Relaxed surfaces of Ni3Be2Si2 (R-3m)

Miller indices refer to the conventional cell with roughly a = 3.7 Å, c = 18.2 Å. A slab's termination, or an adsorbate's site, needn't be the most stable one. Unless it was free, the lattice is the bulk crystal's, which may come from another functional.

A (0001) slab (6 Be, 9 Ni and 6 Si atoms), relaxed in r2SCAN:
21
Lattice="3.7363 0 0 -1.8682 3.2358 0 0 0 30.6977" pbc="T T F"
Si 0 0 7.03
Ni 1.868 1.079 7.8
Be 0 2.157 8.459
Ni 0 0 9.318
Be 1.868 1.079 10.012
Ni 0 2.157 10.776
Si 0 0 11.609
Si 0 2.157 13.04
Ni 0 0 13.88
Be 1.868 1.079 14.573
Ni 0 2.157 15.349
Be 0 0 16.125
Ni 1.868 1.079 16.817
Si 0 2.157 17.658
Si 1.868 1.079 19.089
Ni 0 2.157 19.922
Be 0 0 20.686
Ni 1.868 1.079 21.379
Be 0 2.157 22.238
Ni 0 0 22.898
Si 1.868 1.079 23.668

A (10-11) slab (8 Be, 12 Ni and 8 Si atoms), relaxed in r2SCAN:
28
Lattice="3.7363 0 0 -1.8682 6.1427 0 0 0 25.9374" pbc="T T F"
Be 1.868 0.553 7.215
Ni 0 4.509 7.479
Si 0 2.261 7.759
Ni 0 0.032 8.149
Si 1.868 3.888 8.531
Ni 1.868 1.654 9.044
Be 0 5.582 9.382
Be 0 1.17 10.146
Ni 1.868 5.098 10.567
Si 1.868 2.862 10.969
Ni 1.868 0.575 11.395
Si 0 4.445 11.773
Ni 0 2.204 12.178
Be 1.868 6.124 12.569
Be 1.868 1.723 13.369
Ni 0 5.643 13.76
Si 0 3.402 14.164
Ni 0 1.129 14.542
Si 1.868 4.985 14.968
Ni 1.868 2.749 15.371
Be 1.868 0.534 15.791
Be 0 2.265 16.556
Ni 0 0.051 16.893
Si 1.868 3.96 17.406
Ni 1.868 1.672 17.789
Si 0 5.586 18.178
Ni 0 3.339 18.459
Be 0 1.151 18.723

A (11-20) slab (12 Be, 18 Ni and 12 Si atoms), relaxed in r2SCAN:
42
Lattice="6.4205 0 0 -2.1743 6.0953 0 0 0 23.3208" pbc="T T F"
Si 2.149 0.77 6.943
Si 2.097 5.325 6.943
Be -0.015 2.271 7.049
Be 4.261 3.824 7.049
Ni 0 0 7.069
Ni 4.314 1.511 7.064
Ni -0.068 4.584 7.064
Be 5.314 0.725 8.849
Si 3.141 2.265 8.807
Si 1.105 3.83 8.807
Be -1.068 5.37 8.849
Ni 0.994 1.526 8.898
Ni -1.087 3.048 8.888
Ni 3.253 4.569 8.898
Ni 0 0 10.736
Si 2.174 0.781 10.728
Ni 4.315 1.542 10.704
Be 0.023 2.296 10.748
Be 4.224 3.8 10.748
Ni -0.069 4.554 10.704
Si 2.073 5.314 10.728
Be 5.311 0.752 12.572
Ni 1.018 1.506 12.617
Si 3.16 2.266 12.593
Ni -1.087 3.048 12.585
Si 1.087 3.829 12.593
Ni 3.228 4.589 12.617
Be -1.064 5.343 12.572
Ni 0 0 14.432
Ni 4.34 1.522 14.422
Ni -0.094 4.574 14.422
Si 2.192 0.783 14.514
Be 0.019 2.323 14.472
Be 4.227 3.773 14.472
Si 2.054 5.313 14.514
Be 5.349 0.777 16.272
Ni 1.019 1.536 16.256
Ni -1.087 3.048 16.252
Ni 3.227 4.559 16.256
Be -1.102 5.319 16.272
Si 3.184 2.277 16.378
Si 1.062 3.818 16.378

A (01-18) slab (12 Be, 18 Ni and 12 Si atoms), relaxed in r2SCAN:
42
Lattice="3.7363 0 0 0 10.5368 0 0 0 23.3453" pbc="T T F"
Si 1.868 1.184 6.96
Be 1.868 3.848 6.952
Be 1.868 6.419 7.008
Ni 0 7.781 7.02
Si 1.868 9.178 7.007
Ni 0 2.554 7.108
Ni 0 5.129 7.121
Be 0 1.196 8.803
Si 0 9.132 8.804
Ni 1.868 2.51 8.932
Be 0 3.807 8.873
Ni 1.868 5.101 8.878
Si 0 6.491 8.877
Ni 1.868 10.472 8.991
Ni 0 2.466 10.717
Si 1.868 6.442 10.692
Ni 0 7.823 10.744
Be 1.868 9.087 10.727
Be 1.868 1.205 10.803
Si 1.868 3.845 10.782
Ni 0 10.412 10.772
Be 0 6.433 12.542
Si 0 3.793 12.563
Ni 1.868 5.172 12.628
Ni 1.868 7.762 12.574
Be 0 9.087 12.619
Ni 1.868 10.352 12.601
Si 0 1.196 12.654
Ni 0 5.128 14.414
Ni 0 7.702 14.354
Si 1.868 1.147 14.468
Ni 0 2.536 14.468
Be 1.868 3.831 14.473
Be 1.868 6.442 14.542
Si 1.868 9.043 14.541
Ni 1.868 2.509 16.224
Ni 1.868 5.084 16.237
Be 0 1.219 16.338
Si 0 8.997 16.339
Ni 1.868 10.393 16.325
Be 0 3.79 16.394
Si 0 6.454 16.385
